Relaxed structures: NaCrTiS4

Hydrostatic pressure was applied to NaCrTiS4. The atoms and the lattice relaxed at each pressure.

NaCrTiS4 (Cm), spin-polarized, relaxed in HSE06:
{"group": "Cm", "cell": {"a": 13.911, "b": 3.492, "c": 5.934, "beta": 96.44}, "sites": [["Cr", "2a", 0.2507, 0, 0.1295], ["Na", "2a", 0.4999, 0.5, 0.0146], ["S", "2a", 0.1493, 0, 0.4343], ["S", "2a", 0.1547, 0.5, 0.9364], ["S", "2a", 0.3476, 0, 0.8187], ["S", "2a", 0.3503, 0.5, 0.3178], ["Ti", "2a", 0.25, 0.5, 0.6103]]}

NaCrTiS4 (Cm), spin-polarized, relaxed in PBEsol:
{"group": "Cm", "cell": {"a": 13.862, "b": 3.443, "c": 5.795, "beta": 97.7}, "sites": [["Cr", "2a", 0.2506, 0, 0.1419], ["Na", "2a", 0.0002, 0, 0], ["S", "2a", 0.1444, 0, 0.4286], ["S", "2a", 0.1574, 0.5, 0.9399], ["S", "2a", 0.3452, 0, 0.8302], ["S", "2a", 0.355, 0.5, 0.3218], ["Ti", "2a", 0.2498, 0.5, 0.5993]]}

NaCrTiS4 (Cm), spin-polarized, relaxed in r2SCAN:
{"group": "Cm", "cell": {"a": 13.834, "b": 3.502, "c": 5.936, "beta": 97.0}, "sites": [["Cr", "2a", 0.2494, 0.5, 0.8685], ["Na", "2a", 0.0003, 0, 0.9863], ["S", "2a", 0.1477, 0, 0.6804], ["S", "2a", 0.152, 0.5, 0.1779], ["S", "2a", 0.3456, 0, 0.0636], ["S", "2a", 0.3526, 0.5, 0.5685], ["Ti", "2a", 0.25, 0, 0.3931]]}

NaCrTiS4 (Cm), at 2.5 GPa, spin-polarized, relaxed in HSE06:
{"group": "Cm", "cell": {"a": 13.483, "b": 3.455, "c": 5.864, "beta": 97.01}, "sites": [["Cr", "2a", 0.2485, 0.5, 0.869], ["Na", "2a", 0.0004, 0, 0.9851], ["S", "2a", 0.1449, 0, 0.6776], ["S", "2a", 0.1499, 0.5, 0.1803], ["S", "2a", 0.3474, 0, 0.0653], ["S", "2a", 0.3557, 0.5, 0.569], ["Ti", "2a", 0.2507, 0, 0.3919]]}

NaCrTiS4 (Cm), at 2.5 GPa, spin-polarized, relaxed in r2SCAN:
{"group": "Cm", "cell": {"a": 13.417, "b": 3.465, "c": 5.865, "beta": 97.36}, "sites": [["Cr", "2a", 0.2515, 0, 0.1336], ["Na", "2a", 0.4995, 0.5, 0.0124], ["S", "2a", 0.1425, 0, 0.4294], ["S", "2a", 0.1526, 0.5, 0.9357], ["S", "2a", 0.3503, 0, 0.8224], ["S", "2a", 0.357, 0.5, 0.3235], ["Ti", "2a", 0.2491, 0.5, 0.6049]]}

NaCrTiS4 (Cm), at 5 GPa, spin-polarized, relaxed in HSE06:
{"group": "Cm", "cell": {"a": 13.173, "b": 3.424, "c": 5.803, "beta": 97.26}, "sites": [["Cr", "2a", 0.2521, 0, 0.1328], ["Na", "2a", 0.4994, 0.5, 0.0129], ["S", "2a", 0.1404, 0, 0.4298], ["S", "2a", 0.1512, 0.5, 0.9346], ["S", "2a", 0.3518, 0, 0.8199], ["S", "2a", 0.3589, 0.5, 0.3256], ["Ti", "2a", 0.2486, 0.5, 0.6062]]}

NaCrTiS4 (Cm), at 5 GPa, spin-polarized, relaxed in PBEsol:
{"group": "Cm", "cell": {"a": 13.108, "b": 3.382, "c": 5.665, "beta": 97.59}, "sites": [["Cr", "2a", 0.2524, 0, 0.1471], ["Na", "2a", 0.4999, 0.5, 0.9924], ["S", "2a", 0.1352, 0, 0.4283], ["S", "2a", 0.1547, 0.5, 0.9424], ["S", "2a", 0.349, 0, 0.8279], ["S", "2a", 0.3635, 0.5, 0.327], ["Ti", "2a", 0.2478, 0.5, 0.5968]]}

NaCrTiS4 (Cm), at 5 GPa, spin-polarized, relaxed in r2SCAN:
{"group": "Cm", "cell": {"a": 13.112, "b": 3.435, "c": 5.806, "beta": 97.43}, "sites": [["Cr", "2a", 0.2523, 0, 0.1357], ["Na", "2a", 0.4993, 0.5, 0.0098], ["S", "2a", 0.1387, 0, 0.4289], ["S", "2a", 0.1514, 0.5, 0.9363], ["S", "2a", 0.3518, 0, 0.8218], ["S", "2a", 0.3606, 0.5, 0.326], ["Ti", "2a", 0.2484, 0.5, 0.6033]]}

NaCrTiS4 (Cm), at 10 GPa, spin-polarized, relaxed in HSE06:
{"group": "Cm", "cell": {"a": 12.282, "b": 3.387, "c": 5.742, "beta": 96.29}, "sites": [["Cr", "2a", 0.2542, 0, 0.8486], ["Na", "2a", 0.0014, 0, 0.0979], ["S", "2a", 0.1305, 0, 0.5019], ["S", "2a", 0.1469, 0.5, 0.9864], ["S", "2a", 0.3566, 0, 0.2195], ["S", "2a", 0.3674, 0.5, 0.709], ["Ti", "2a", 0.2455, 0.5, 0.3749]]}

NaCrTiS4 (Cm), at 10 GPa, spin-polarized, relaxed in PBEsol:
{"group": "Cm", "cell": {"a": 12.133, "b": 3.346, "c": 5.616, "beta": 94.64}, "sites": [["Cr", "2a", 0.255, 0, 0.8371], ["Na", "2a", 0.0027, 0, 0.1013], ["S", "2a", 0.1243, 0, 0.5127], ["S", "2a", 0.1505, 0.5, 0.9868], ["S", "2a", 0.3535, 0, 0.2092], ["S", "2a", 0.3727, 0.5, 0.7053], ["Ti", "2a", 0.2438, 0.5, 0.3858]]}

NaCrTiS4 (Cm), at 10 GPa, spin-polarized, relaxed in r2SCAN:
{"group": "Cm", "cell": {"a": 12.179, "b": 3.4, "c": 5.751, "beta": 96.18}, "sites": [["Cr", "2a", 0.2543, 0, 0.8457], ["Na", "2a", 0.0017, 0, 0.0994], ["S", "2a", 0.1283, 0, 0.503], ["S", "2a", 0.147, 0.5, 0.9849], ["S", "2a", 0.3566, 0, 0.2175], ["S", "2a", 0.3696, 0.5, 0.7094], ["Ti", "2a", 0.2451, 0.5, 0.3783]]}
